Relaxed structures from a DFT study of these cases:
- N on O's site with added F near the interface of amorphous SiO2 on amorphous InGaZnO4 (model 2)
- N on O's site near the interface of amorphous SiO2 on amorphous InGaZnO4 (model 2)

They can include metastable forms and reference structures, such as a clean host or a free molecule. Learned potentials proposed many of the starting structures, and made any amorphous part.

A periodic cell (Ga20In20NO149Si35Zn20, charge +3), relaxed in r2SCAN:
245
Lattice="11 0 0 0 11 0 0 0 26.7144" pbc="T T T"
O 1.288 6.934 0.04
In 10.95 9.157 0.033
O 3.634 9.157 0.12
Zn 8.961 1.187 0.2
O 6.97 1.392 0.259
Zn 10.735 3.464 0.468
O 7.209 3.891 0.527
O 6.641 6.869 0.678
O 6.832 9.455 0.853
Ga 2.564 10.56 1.05
O 9.702 10.618 0.992
Zn 5.873 0.076 1.062
Zn 2.789 7.681 1.097
O 9.886 7.934 1.355
Zn 2.449 2.582 1.613
Zn 10.972 6.348 1.583
O 3.873 6.29 1.694
O 1.528 9.132 1.72
O 4.174 0.126 1.848
O 9.601 2.495 1.849
O 1.043 4.161 1.822
O 9.08 5.436 1.939
O 1.571 0.904 2.042
In 8.531 9.263 2.242
Zn 10.512 0.722 2.43
In 5.665 6.741 2.539
In 7.899 3.557 2.59
O 3.49 3.335 2.987
In 2.8 5.266 3.159
O 1.186 6.716 3.159
O 7.342 7.807 3.329
O 6.585 2.197 3.453
In 0.03 3.485 3.499
Ga 1.58 8.536 3.509
Ga 4.493 10.346 3.528
O 6.804 5.217 3.579
Ga 8.518 6.231 3.59
O 8.915 10.858 3.565
O 3.491 8.792 3.692
O 6.304 10.359 3.713
Zn 1.912 0.78 4.014
Zn 4.778 2.515 4.135
O 0.237 1.642 4.291
O 9.307 4.24 4.301
Ga 7.327 0.793 4.424
O 4.439 6.32 4.391
O 0.932 10.011 4.441
O 3.745 0.713 4.581
O 9.645 7.234 4.583
O 1.528 4.567 4.935
Zn 6.909 8.796 5.027
Zn 10.072 0.173 5.136
Ga 5.813 5.272 5.287
In 0.226 6.24 5.319
Ga 3.734 7.784 5.414
O 1.78 7.774 5.537
O 8.641 1.43 5.624
O 4.536 3.869 5.708
O 5.053 9.103 5.894
O 6.704 6.83 6.103
O 6.141 1.135 6.167
Ga 1.217 9.536 6.239
In 9.1 3.319 6.303
Ga 2.736 3.913 6.267
O 7.163 4.314 6.292
O 8.089 9.757 6.253
In 4.382 0.106 6.536
O 0.11 0.016 6.803
O 9.771 5.381 6.843
O 2.588 2.164 6.881
O 4.016 6.873 7.048
Zn 6.185 2.858 7.204
Ga 7.936 5.901 7.186
O 2.724 9.922 7.238
Zn 7.792 0.51 7.309
Zn 5.684 7.863 7.436
N 10.793 8.685 7.385
Ga 0.893 1.511 7.512
O 10.816 2.973 7.487
Ga 8.827 8.944 7.69
O 2.105 4.902 7.762
O 8.005 2.302 8.147
Zn 0.172 4.703 8.241
O 0.459 8.1 8.227
O 8.291 7.359 8.369
Ga 3.123 6.259 8.471
O 4.528 0.532 8.624
Zn 3.313 2.229 8.804
O 5.257 3.152 8.861
O 7.315 5.163 8.889
O 8.206 10.125 8.986
O 5.345 8.651 9.094
O 1.593 1.205 9.193
In 3.533 9.706 9.163
O 10.591 6.029 9.498
Ga 5.77 4.66 9.8
O 4.372 5.862 9.774
O 2.4 7.447 9.786
Ga 8.578 2.591 9.864
Ga 8.729 5.905 9.874
O 9.946 1.389 10.154
Ga 0.596 7.314 10.317
Zn 9.579 10.533 10.324
In 5.366 1.39 10.385
In 6.905 8.884 10.45
Ga 0.652 1.907 10.59
O 9.082 4.186 10.678
O 3.659 2.526 10.759
O 10.979 9.057 10.777
O 1.054 3.677 10.949
O 3.286 10.448 11.031
O 7.288 1.977 11.106
O 8.177 7.103 11.184
Ga 3.862 6.97 11.27
O 5.885 10.602 11.382
O 6.074 4.734 11.615
Ga 2.775 3.782 11.683
O 8.455 9.75 11.775
Zn 10.572 4.598 11.89
O 5.486 7.826 11.901
In 1.5 10.047 11.912
O 0.122 6.571 12.074
O 0.806 1.011 12.191
O 3.104 5.553 12.239
O 2.864 8.186 12.37
In 9.649 8.172 12.485
Zn 7.056 3.363 12.571
In 7.371 0.342 12.698
In 6.854 6.321 12.773
In 4.395 9.667 12.782
Zn 1.547 7.084 13.319
O 2.677 3.314 13.456
O 6.125 1.994 13.565
O 8.09 4.678 13.591
O 0.409 8.884 13.578
O 10.455 3.632 13.663
O 9.001 0.742 13.842
In 0.949 2.123 13.921
O 8.362 7.367 13.937
O 2.467 10.443 13.867
O 5.687 10.59 14.159
In 3.516 5.008 14.291
O 5.329 6.164 14.344
Si 9.219 4.123 14.64
Si 1.209 9.842 14.675
Si 5.588 1.099 14.82
O 0.178 0.051 15.042
O 2.185 6.491 15.098
Si 9.525 10.976 15.137
O 8.988 9.459 15.179
O 4.095 1.484 15.285
Si 8.229 8.065 15.41
O 8.487 2.973 15.49
O 4.083 8.17 15.586
O 9.828 5.152 15.748
Si 5.356 7.167 15.656
O 6.637 8.118 15.685
O 1.609 2.511 15.765
O 1.565 8.951 15.954
O 6.589 1.252 16.086
Si 2.603 7.726 16.124
Si 3.133 2.413 16.183
O 3.902 3.958 16.17
O 9.131 0.661 16.529
Si 8.031 1.839 16.543
O 8.88 7.327 16.663
O 5.186 6.158 16.905
Si 9.4 5.875 17.149
Si 4.699 4.713 17.445
O 3.144 1.95 17.705
O 2.683 7.402 17.677
O 5.948 3.833 17.878
O 8.23 5.064 17.904
O 8.051 2.411 18.039
O 10.587 6.136 18.2
O 0.713 0.78 18.4
Si 7.434 3.809 18.536
O 3.663 4.842 18.644
Si 1.978 1.764 18.805
Si 2.632 7.879 19.235
O 1.366 3.187 19.259
O 9.829 9.762 19.252
O 3.025 9.429 19.439
Si 10.831 0.028 19.554
Si 10.887 6.542 19.752
O 1.162 7.522 19.769
O 2.846 1.066 19.981
O 7.419 3.822 20.137
O 3.673 7.01 20.093
Si 3.814 5.412 20.167
O 9.92 1.115 20.365
O 9.717 7.417 20.461
Si 2.541 10.57 20.498
O 0.147 5.154 20.558
Si 9.289 8.972 20.609
O 0.946 10.439 20.585
Si 1.259 3.978 20.666
O 5.273 5.151 20.717
O 2.675 4.683 21.036
O 7.699 9.002 20.972
Si 6.541 4.425 21.354
Si 9.369 0.571 21.798
O 0.968 2.852 21.79
O 9.811 9.963 21.848
O 7.748 0.499 21.909
O 3.17 10.449 21.952
O 7.395 5.528 22.132
Si 7.226 9.967 22.214
O 5.992 3.244 22.305
O 5.636 9.812 22.29
O 9.996 1.515 22.952
Si 4.396 10.579 22.96
Si 0.425 2.25 23.166
O 4.896 1.066 23.323
O 9.624 4.954 23.361
Si 8.274 5.87 23.428
O 8.888 7.374 23.364
Si 5.361 2.572 23.601
O 7.804 9.67 23.72
O 1.349 1.184 23.997
O 3.998 3.31 24.162
O 0.463 3.456 24.248
O 0.938 5.998 24.326
O 3.864 9.897 24.323
Si 8.875 8.639 24.364
Si 10.767 4.882 24.464
O 6.466 2.693 24.8
O 7.474 5.577 24.778
O 10.291 9.21 24.826
O 3.161 7.356 24.951
Si 4.032 8.679 25.335
O 5.604 8.311 25.389
Si 2.053 6.286 25.456
Si 1.172 1.228 25.608
Si 3.476 3.445 25.67
O 8.194 8.086 25.782
O 2.784 4.881 25.901
O 10.187 4.922 26.016
O 10.747 1.779 26.171
O 2.365 2.303 26.213
O 1.499 10.767 26.233
Si 6.334 2.811 26.406
Si 6.75 8.227 26.499
In 8.249 5.677 26.649
O 4.726 3.085 26.688

A periodic cell (Ga20In20NO149Si35Zn20, charge +2, net moment 1 μB), relaxed in r2SCAN:
245
Lattice="11 0 0 0 11 0 0 0 26.7144" pbc="T T T"
O 1.294 6.973 0.03
In 10.97 9.15 0.035
O 3.61 9.154 0.132
Zn 8.965 1.18 0.229
O 6.967 1.399 0.255
Zn 10.707 3.468 0.494
O 7.206 3.904 0.523
O 6.66 6.884 0.681
O 6.85 9.466 0.871
O 9.727 10.609 1.004
Zn 5.892 0.087 1.093
Ga 2.559 10.57 1.068
Zn 2.768 7.682 1.156
O 9.856 7.9 1.294
Zn 2.408 2.604 1.648
Zn 10.976 6.362 1.628
O 3.906 6.3 1.689
O 1.513 9.159 1.747
O 4.181 0.139 1.847
O 9.563 2.475 1.827
O 1.012 4.163 1.836
O 9.09 5.409 1.946
O 1.578 0.91 2.06
In 8.562 9.242 2.255
Zn 10.509 0.746 2.45
In 5.688 6.754 2.55
In 7.883 3.536 2.591
O 3.471 3.365 3
O 1.265 6.751 3.083
In 2.824 5.306 3.185
O 7.375 7.79 3.349
O 6.557 2.183 3.456
Ga 4.495 10.365 3.529
In 0.041 3.553 3.561
O 6.799 5.204 3.583
Ga 8.538 6.179 3.616
Ga 1.589 8.551 3.554
O 8.91 10.852 3.564
O 3.51 8.812 3.689
O 6.305 10.351 3.718
Zn 1.885 0.762 4.051
Zn 4.752 2.522 4.143
O 0.22 1.669 4.267
O 9.252 4.21 4.306
Ga 7.318 0.787 4.431
O 4.458 6.339 4.393
O 9.736 7.196 4.491
O 0.918 10.01 4.495
O 3.737 0.722 4.59
O 1.495 4.629 4.962
Zn 6.947 8.793 5.041
Zn 10.074 0.16 5.141
Ga 5.81 5.264 5.295
Ga 3.753 7.802 5.418
In 0.232 6.333 5.513
O 1.823 7.782 5.492
O 8.632 1.415 5.624
O 4.51 3.885 5.697
O 5.083 9.099 5.905
O 6.717 6.811 6.104
O 6.151 1.09 6.185
In 9.077 3.303 6.313
Ga 2.716 3.946 6.272
O 7.138 4.29 6.315
Ga 1.137 9.519 6.336
O 8.167 9.689 6.265
In 4.375 0.081 6.54
O 0.108 0.068 6.799
O 2.574 2.2 6.88
O 9.732 5.386 6.864
O 4.037 6.865 7.042
Zn 6.2 2.804 7.223
Ga 7.9 5.879 7.229
O 2.72 9.894 7.234
Zn 7.834 0.434 7.311
N 10.82 8.481 7.33
Zn 5.708 7.862 7.441
Ga 0.883 1.538 7.502
O 10.799 2.997 7.489
Ga 8.951 8.851 7.691
O 2.07 4.946 7.755
O 8.008 2.258 8.147
O 0.6 7.759 8.128
Zn 0.147 4.712 8.261
O 8.223 7.339 8.424
Ga 3.108 6.294 8.458
O 4.504 0.511 8.624
Zn 3.311 2.228 8.794
O 5.239 3.118 8.855
O 7.285 5.101 8.909
O 8.247 10.072 8.949
O 5.333 8.635 9.099
O 1.588 1.231 9.186
In 3.509 9.674 9.159
O 10.528 5.902 9.623
Ga 5.723 4.623 9.812
O 4.336 5.828 9.77
O 2.436 7.477 9.807
Ga 8.556 2.563 9.867
Ga 8.667 5.849 9.918
Ga 0.545 7.366 10.11
O 9.939 1.386 10.166
Zn 9.597 10.52 10.278
In 5.325 1.344 10.395
In 6.927 8.857 10.411
Ga 0.646 1.902 10.591
O 10.985 9.076 10.709
O 3.655 2.531 10.764
O 8.981 4.134 10.775
O 1.048 3.669 10.958
O 3.293 10.461 11.022
O 7.257 1.935 11.088
O 8.15 7.081 11.202
Ga 3.848 6.977 11.254
O 5.893 10.565 11.377
O 6.043 4.72 11.626
Ga 2.77 3.791 11.678
Zn 10.578 4.658 11.826
O 8.47 9.736 11.75
O 5.478 7.809 11.89
In 1.504 10.032 11.891
O 0.122 6.612 12.031
O 0.809 1.002 12.188
O 3.084 5.565 12.236
O 2.877 8.201 12.383
In 9.658 8.153 12.45
Zn 7.1 3.362 12.522
In 7.381 0.324 12.673
In 6.833 6.316 12.778
In 4.405 9.663 12.771
Zn 1.539 7.081 13.266
O 2.679 3.322 13.453
O 0.402 8.916 13.547
O 6.154 1.999 13.551
O 10.451 3.658 13.642
O 8.061 4.683 13.618
O 8.989 0.732 13.848
In 0.937 2.144 13.9
O 8.357 7.38 13.93
O 2.474 10.457 13.861
O 5.692 10.597 14.152
In 3.507 5.023 14.277
O 5.317 6.174 14.355
Si 9.222 4.133 14.63
Si 1.208 9.859 14.652
Si 5.606 1.111 14.8
O 0.178 0.063 15.039
O 2.173 6.505 15.074
Si 9.528 10.974 15.138
O 8.999 9.456 15.204
O 4.115 1.505 15.27
Si 8.224 8.068 15.402
O 8.521 2.975 15.499
O 4.074 8.181 15.597
O 1.613 2.511 15.749
O 9.832 5.161 15.745
Si 5.349 7.181 15.66
O 6.63 8.132 15.68
O 1.549 8.958 15.933
O 6.599 1.262 16.076
Si 2.584 7.734 16.103
Si 3.138 2.422 16.161
O 3.897 3.973 16.164
O 9.136 0.659 16.535
Si 8.041 1.841 16.538
O 8.851 7.32 16.665
O 5.185 6.174 16.916
Si 9.398 5.877 17.143
Si 4.701 4.721 17.435
O 3.15 1.956 17.686
O 2.652 7.404 17.66
O 5.954 3.842 17.862
O 8.247 5.057 17.919
O 8.046 2.406 18.04
O 10.587 6.154 18.193
O 0.723 0.786 18.393
Si 7.434 3.806 18.535
O 3.675 4.838 18.645
Si 1.991 1.769 18.792
Si 2.625 7.883 19.216
O 9.839 9.768 19.247
O 1.38 3.19 19.256
O 3.02 9.433 19.422
Si 10.84 0.037 19.547
Si 10.886 6.548 19.746
O 1.165 7.524 19.776
O 2.862 1.068 19.965
O 7.4 3.819 20.137
O 3.679 7.02 20.066
Si 3.82 5.424 20.16
O 9.929 1.126 20.354
O 0.146 5.154 20.545
O 9.718 7.426 20.457
Si 2.551 10.574 20.488
Si 9.294 8.982 20.605
O 0.955 10.454 20.581
Si 1.265 3.983 20.662
O 5.275 5.175 20.728
O 2.675 4.702 21.029
O 7.704 9.02 20.966
Si 6.535 4.428 21.361
Si 9.379 0.585 21.788
O 0.982 2.857 21.786
O 9.82 9.977 21.838
O 7.757 0.517 21.893
O 3.183 10.447 21.94
O 7.403 5.516 22.144
Si 7.235 9.986 22.212
O 5.967 3.251 22.305
O 5.645 9.83 22.296
O 10.007 1.528 22.94
Si 4.396 10.583 22.967
Si 0.437 2.26 23.167
O 4.881 1.077 23.324
O 9.643 4.981 23.359
Si 8.283 5.88 23.437
O 8.872 7.394 23.351
Si 5.345 2.583 23.609
O 7.824 9.7 23.711
O 1.354 1.194 24.003
O 3.986 3.321 24.173
O 0.473 3.47 24.238
O 0.953 6.008 24.33
O 3.861 9.898 24.324
Si 8.88 8.655 24.362
Si 10.78 4.895 24.471
O 6.458 2.703 24.798
O 7.498 5.587 24.792
O 10.303 9.209 24.822
O 3.18 7.359 24.94
O 5.604 8.342 25.409
Si 4.027 8.688 25.353
Si 2.063 6.307 25.464
Si 1.173 1.241 25.618
Si 3.47 3.458 25.688
O 8.187 8.111 25.768
O 2.785 4.898 25.916
O 10.196 4.924 26.016
O 10.744 1.79 26.165
O 2.358 2.32 26.222
O 1.506 10.782 26.238
Si 6.335 2.82 26.408
Si 6.758 8.246 26.51
O 4.728 3.095 26.691
In 8.271 5.695 26.672

A periodic cell (Ga20In20NO149Si35Zn20, charge +1), relaxed in r2SCAN:
245
Lattice="11 0 0 0 11 0 0 0 26.7144" pbc="T T T"
In 8.358 5.775 0.002
In 10.987 9.093 0.002
O 3.56 9.098 0.134
Zn 8.993 1.211 0.204
O 6.956 1.467 0.193
O 7.215 3.964 0.504
Zn 10.726 3.55 0.55
O 6.705 6.925 0.698
Zn 5.857 0.144 0.943
O 6.8 9.499 0.869
Ga 2.548 10.553 1.047
O 9.727 10.604 0.96
Zn 2.667 7.585 1.169
O 9.733 7.879 1.218
O 3.953 6.258 1.642
Zn 2.4 2.608 1.677
O 4.187 0.172 1.778
O 9.548 2.46 1.791
O 1.449 9.22 1.754
O 1.039 4.118 1.927
O 9.055 5.354 1.987
O 1.586 0.913 2.063
Zn 10.732 6.594 2.187
In 8.52 9.288 2.221
Zn 10.548 0.769 2.394
In 5.694 6.752 2.538
In 7.868 3.49 2.551
O 1.502 6.867 2.858
O 3.493 3.35 3.029
In 2.847 5.291 3.16
O 7.428 7.747 3.388
O 6.566 2.152 3.462
Ga 4.545 10.415 3.456
O 6.747 5.157 3.6
Ga 1.691 8.629 3.554
O 3.606 8.849 3.617
O 8.956 10.867 3.553
In 0.031 3.657 3.668
Ga 8.459 6.062 3.689
O 6.347 10.338 3.719
Zn 1.914 0.819 4.046
O 10.022 6.871 4.138
Zn 4.781 2.53 4.169
O 0.258 1.743 4.288
O 9.152 4.128 4.343
Ga 7.358 0.773 4.433
O 4.481 6.346 4.377
O 0.973 10.073 4.513
O 3.775 0.73 4.564
O 1.475 4.738 5.016
Zn 6.911 8.797 5.014
Zn 10.152 0.236 5.107
Ga 5.782 5.257 5.323
O 1.898 7.818 5.383
Ga 3.779 7.802 5.382
O 8.646 1.382 5.66
O 4.487 3.886 5.714
In 0.201 6.485 5.771
O 5.076 9.093 5.913
O 6.761 6.796 6.104
O 6.15 1.073 6.195
Ga 2.688 3.962 6.275
O 8.11 9.643 6.26
In 9.053 3.281 6.371
O 7.097 4.274 6.367
Ga 1.11 9.545 6.359
In 4.358 0.078 6.522
O 0.095 0.101 6.828
O 2.565 2.204 6.877
O 9.678 5.352 6.925
O 4.09 6.811 6.999
N 10.747 8.337 6.962
Zn 6.183 2.766 7.246
O 2.709 9.897 7.249
Zn 7.845 0.386 7.311
Ga 7.862 5.846 7.292
Zn 5.731 7.869 7.407
Ga 0.88 1.562 7.523
O 10.788 3.021 7.567
Ga 9.012 8.799 7.611
O 2.107 4.892 7.833
O 0.656 7.491 7.824
O 7.997 2.224 8.168
Zn 0.157 4.727 8.366
Ga 3.169 6.27 8.428
O 8.299 7.318 8.467
O 4.512 0.506 8.62
Zn 3.314 2.228 8.802
O 5.245 3.106 8.888
O 8.323 10.027 8.901
O 7.278 5.118 8.973
O 5.392 8.623 9.075
In 3.561 9.648 9.146
O 1.595 1.239 9.202
Ga 0.602 7.543 9.671
O 2.507 7.555 9.699
O 4.337 5.813 9.793
O 10.636 5.984 9.768
Ga 8.568 2.545 9.877
Ga 5.727 4.605 9.855
Ga 8.73 5.867 9.927
O 9.936 1.358 10.201
Zn 9.632 10.486 10.248
In 5.337 1.325 10.399
In 6.988 8.823 10.374
Ga 0.644 1.88 10.615
O 0.037 9.03 10.604
O 9.062 4.131 10.699
O 3.662 2.505 10.787
O 1.031 3.638 11.013
O 3.326 10.414 11.025
O 7.268 1.938 11.115
O 8.117 7.05 11.214
Ga 3.827 6.954 11.259
O 5.936 10.531 11.35
Ga 2.761 3.755 11.7
O 6.022 4.685 11.676
O 8.531 9.692 11.727
Zn 10.552 4.607 11.923
O 5.447 7.791 11.89
In 1.519 9.98 11.864
O 0.835 0.95 12.191
O 3.078 5.534 12.243
O 2.824 8.149 12.377
O 10.899 6.407 12.505
In 9.655 8.055 12.457
Zn 7.07 3.328 12.582
In 7.41 0.276 12.653
In 6.814 6.301 12.791
In 4.411 9.613 12.754
Zn 1.498 7.006 13.271
O 2.691 3.291 13.48
O 0.379 8.959 13.483
O 6.167 1.934 13.577
O 8.084 4.662 13.614
O 10.403 3.492 13.697
O 8.966 0.678 13.881
In 0.961 2.077 13.921
O 8.243 7.442 13.939
O 2.491 10.423 13.861
O 5.695 10.53 14.142
In 3.515 5.005 14.286
O 5.318 6.18 14.383
Si 1.201 9.836 14.619
Si 9.205 4.069 14.653
Si 5.619 1.032 14.813
O 0.187 0.044 15.048
O 2.196 6.462 15.106
Si 9.536 10.948 15.173
O 4.136 1.449 15.297
O 9.014 9.434 15.308
Si 8.19 8.064 15.437
O 8.403 2.976 15.532
O 4.06 8.182 15.613
Si 5.337 7.185 15.691
O 1.641 2.457 15.771
O 9.848 5.079 15.768
O 6.608 8.145 15.783
O 1.508 8.907 15.891
O 6.606 1.151 16.101
Si 2.572 7.716 16.104
Si 3.166 2.383 16.177
O 3.922 3.936 16.168
O 9.177 0.688 16.553
Si 8.016 1.806 16.565
O 8.837 7.248 16.647
O 5.165 6.161 16.933
Si 9.401 5.825 17.143
Si 4.691 4.705 17.446
O 3.18 1.944 17.713
O 2.636 7.434 17.673
O 5.939 3.837 17.907
O 8.257 5.007 17.931
O 7.997 2.36 18.075
O 10.58 6.138 18.198
O 0.743 0.779 18.397
Si 7.425 3.78 18.563
O 3.644 4.842 18.638
Si 2.004 1.768 18.804
O 1.385 3.193 19.249
Si 2.602 7.901 19.227
O 9.838 9.773 19.24
Si 10.842 0.038 19.544
O 3.016 9.444 19.455
Si 10.872 6.555 19.746
O 1.133 7.555 19.771
O 2.857 1.074 19.997
O 3.64 7.023 20.078
O 7.414 3.832 20.167
Si 3.812 5.43 20.15
O 9.933 1.137 20.337
O 9.691 7.43 20.446
O 0.164 5.167 20.548
Si 2.539 10.582 20.523
Si 9.275 8.992 20.596
O 0.944 10.457 20.593
Si 1.273 3.985 20.659
O 5.292 5.216 20.67
O 7.681 9.052 20.945
O 2.692 4.685 21.033
Si 6.519 4.461 21.363
Si 9.378 0.602 21.773
O 0.98 2.848 21.766
O 9.801 9.989 21.825
O 7.754 0.555 21.855
O 3.148 10.452 21.986
O 7.354 5.539 22.19
Si 7.215 10.033 22.185
O 5.893 3.29 22.272
O 5.623 9.906 22.272
O 10.011 1.534 22.929
Si 4.379 10.633 22.99
Si 0.438 2.275 23.162
O 4.833 1.141 23.319
O 8.837 7.441 23.335
O 9.616 5.017 23.352
Si 8.265 5.921 23.463
Si 5.29 2.651 23.601
O 7.802 9.753 23.681
O 1.363 1.233 24.008
O 3.943 3.399 24.166
O 0.463 3.505 24.198
O 0.937 6.039 24.234
Si 8.86 8.71 24.341
Si 10.774 4.926 24.448
O 3.905 9.969 24.375
O 6.428 2.79 24.761
O 7.526 5.652 24.846
O 3.206 7.4 24.785
O 10.285 9.256 24.793
Si 4.011 8.698 25.349
Si 2.043 6.415 25.352
O 5.587 8.34 25.415
Si 1.186 1.298 25.629
Si 3.441 3.562 25.689
O 8.163 8.197 25.746
O 2.737 5.001 25.884
O 10.222 4.946 25.996
O 10.764 1.859 26.172
O 2.357 2.399 26.226
O 1.523 10.833 26.223
Si 6.328 2.91 26.374
Si 6.746 8.271 26.506
O 1.284 7.193 26.552
O 4.724 3.206 26.666

A periodic cell (Ga20In20NO149Si35Zn20, charge +3, net moment 2 μB), relaxed in r2SCAN:
245
Lattice="11 0 0 0 11 0 0 0 26.7144" pbc="T T T"
O 1.281 6.95 0.048
In 10.95 9.153 0.037
O 3.629 9.17 0.126
Zn 8.954 1.182 0.205
O 6.96 1.39 0.264
Zn 10.706 3.474 0.483
O 7.2 3.889 0.523
O 6.623 6.863 0.664
O 6.832 9.451 0.854
O 9.702 10.616 0.995
Zn 5.871 0.068 1.068
Zn 2.78 7.697 1.107
Ga 2.556 10.581 1.053
O 9.882 7.926 1.354
Zn 2.409 2.618 1.617
Zn 10.97 6.349 1.615
O 3.845 6.291 1.701
O 1.523 9.154 1.727
O 9.586 2.49 1.85
O 1.003 4.205 1.842
O 4.168 0.139 1.85
O 9.062 5.425 1.937
O 1.563 0.923 2.05
In 8.534 9.254 2.246
Zn 10.506 0.737 2.433
In 5.647 6.726 2.524
In 7.878 3.541 2.586
O 3.435 3.35 3.015
In 2.771 5.295 3.192
O 1.18 6.758 3.194
O 7.322 7.791 3.308
O 6.572 2.187 3.469
In 0.01 3.523 3.533
Ga 1.573 8.572 3.516
Ga 4.487 10.36 3.527
O 6.767 5.2 3.571
Ga 8.492 6.202 3.59
O 8.92 10.856 3.564
O 3.48 8.811 3.709
O 6.3 10.36 3.706
Zn 1.917 0.82 4.022
Zn 4.761 2.527 4.125
O 0.239 1.671 4.304
O 9.25 4.221 4.301
Ga 7.336 0.782 4.432
O 4.416 6.331 4.393
O 0.94 10.036 4.468
O 3.75 0.723 4.591
O 9.61 7.219 4.564
O 1.478 4.619 4.971
Zn 6.887 8.772 4.991
Zn 10.101 0.161 5.133
Ga 5.784 5.259 5.282
In 0.188 6.322 5.413
Ga 3.733 7.796 5.422
O 8.662 1.406 5.636
O 1.775 7.826 5.596
O 4.498 3.873 5.699
O 5.067 9.093 5.897
O 6.689 6.803 6.09
O 6.173 1.121 6.178
O 8.076 9.739 6.201
In 9.086 3.305 6.308
Ga 2.701 3.923 6.269
O 7.129 4.287 6.292
Ga 1.264 9.581 6.282
In 4.421 0.101 6.535
O 0.128 10.974 6.826
O 2.567 2.175 6.884
O 9.721 5.354 6.862
O 4.018 6.868 7.047
Zn 6.187 2.834 7.22
Ga 7.891 5.859 7.194
O 2.779 9.941 7.249
Zn 7.833 0.496 7.316
N 10.655 8.31 7.259
Zn 5.689 7.848 7.438
Ga 0.883 1.499 7.512
O 10.803 2.963 7.509
Ga 8.754 8.875 7.614
O 2.085 4.91 7.777
O 8.006 2.292 8.156
O 0.479 8.366 8.185
Zn 0.15 4.702 8.258
O 8.158 7.357 8.376
Ga 3.129 6.251 8.469
O 4.548 0.545 8.626
Zn 3.312 2.224 8.798
O 5.251 3.155 8.863
O 7.333 5.115 8.908
O 8.273 10.105 8.922
O 5.36 8.662 9.09
O 1.596 1.196 9.194
In 3.557 9.722 9.175
O 10.57 6.126 9.427
Ga 5.772 4.652 9.809
O 4.387 5.868 9.771
O 2.41 7.457 9.762
Ga 8.595 2.593 9.864
Ga 8.739 5.9 9.874
O 9.951 1.381 10.164
Ga 0.624 7.315 10.309
Zn 9.622 10.51 10.275
In 5.375 1.399 10.388
In 6.929 8.874 10.431
Ga 0.658 1.909 10.586
O 9.143 4.19 10.651
O 3.661 2.525 10.759
O -0.001 9.048 10.785
O 1.062 3.684 10.938
O 3.305 10.463 11.041
O 7.298 1.995 11.108
O 8.189 7.095 11.184
Ga 3.882 6.968 11.267
O 5.909 10.601 11.365
O 6.082 4.734 11.624
Ga 2.78 3.783 11.68
O 8.475 9.748 11.737
Zn 10.59 4.59 11.911
O 5.503 7.826 11.897
In 1.515 10.053 11.91
O 0.142 6.56 12.056
O 0.821 1.015 12.188
O 3.116 5.553 12.235
O 2.877 8.186 12.353
In 9.665 8.171 12.47
Zn 7.054 3.362 12.587
In 7.394 0.339 12.676
In 6.867 6.323 12.775
In 4.415 9.664 12.772
Zn 1.564 7.08 13.306
O 2.681 3.316 13.452
O 6.135 1.982 13.562
O 8.108 4.677 13.585
O 0.421 8.874 13.574
O 10.466 3.622 13.672
O 9.011 0.73 13.836
In 0.964 2.113 13.925
O 8.38 7.371 13.93
O 2.478 10.435 13.865
O 5.703 10.579 14.151
In 3.527 5.003 14.29
O 5.339 6.16 14.341
Si 9.228 4.117 14.643
Si 1.219 9.834 14.672
Si 5.602 1.085 14.817
O 0.189 0.044 15.035
O 2.195 6.488 15.089
Si 9.537 10.971 15.135
O 9.001 9.455 15.189
O 4.11 1.474 15.285
Si 8.242 8.06 15.407
O 8.481 2.969 15.484
O 4.093 8.164 15.587
Si 5.367 7.162 15.654
O 6.648 8.113 15.676
O 1.625 2.502 15.766
O 9.835 5.141 15.755
O 1.574 8.945 15.952
O 6.602 1.235 16.083
Si 2.612 7.72 16.121
Si 3.148 2.404 16.185
O 3.915 3.95 16.167
O 9.149 0.665 16.524
Si 8.039 1.833 16.541
O 8.883 7.316 16.66
O 5.199 6.151 16.902
Si 9.404 5.867 17.154
Si 4.708 4.707 17.444
O 3.155 1.945 17.708
O 2.687 7.393 17.673
O 5.954 3.825 17.88
O 8.235 5.057 17.91
O 8.058 2.404 18.037
O 10.589 6.134 18.205
O 0.718 0.78 18.399
Si 7.44 3.8 18.541
O 3.669 4.841 18.639
Si 1.985 1.762 18.807
Si 2.636 7.877 19.229
O 1.375 3.186 19.26
O 9.828 9.764 19.253
O 3.028 9.427 19.427
Si 10.834 0.027 19.553
Si 10.892 6.543 19.755
O 1.167 7.522 19.766
O 2.85 1.062 19.983
O 7.423 3.808 20.141
O 3.679 7.01 20.088
Si 3.822 5.412 20.161
O 9.927 1.117 20.364
O 9.723 7.42 20.464
Si 2.544 10.563 20.493
O 0.156 5.154 20.561
Si 9.292 8.974 20.612
O 0.949 10.433 20.579
Si 1.269 3.978 20.667
O 5.285 5.153 20.702
O 2.686 4.682 21.033
O 7.702 9.005 20.977
Si 6.544 4.424 21.353
Si 9.374 0.575 21.797
O 0.978 2.853 21.791
O 9.816 9.967 21.849
O 7.753 0.504 21.909
O 3.171 10.429 21.947
O 7.401 5.528 22.126
Si 7.23 9.972 22.219
O 5.981 3.255 22.31
O 5.64 9.819 22.3
O 10 1.522 22.95
Si 4.391 10.581 22.959
Si 0.429 2.257 23.168
O 4.874 1.078 23.305
O 9.628 4.96 23.358
Si 8.274 5.871 23.425
O 8.882 7.378 23.361
Si 5.345 2.578 23.601
O 7.81 9.678 23.724
O 1.348 1.192 24.005
O 3.986 3.317 24.168
O 0.467 3.465 24.246
O 0.935 6.008 24.335
O 3.859 9.91 24.327
Si 8.874 8.639 24.367
Si 10.767 4.888 24.467
O 6.45 2.684 24.801
O 7.473 5.573 24.773
O 10.292 9.205 24.83
O 3.155 7.369 24.958
Si 4.025 8.692 25.34
O 5.599 8.327 25.388
Si 2.047 6.3 25.465
Si 1.162 1.242 25.615
Si 3.467 3.457 25.678
O 8.188 8.082 25.781
O 2.781 4.895 25.91
O 10.18 4.924 26.015
O 10.736 1.791 26.173
O 2.349 2.322 26.225
O 1.492 10.782 26.239
Si 6.324 2.807 26.406
Si 6.744 8.227 26.496
In 8.242 5.677 26.648
O 4.718 3.09 26.693
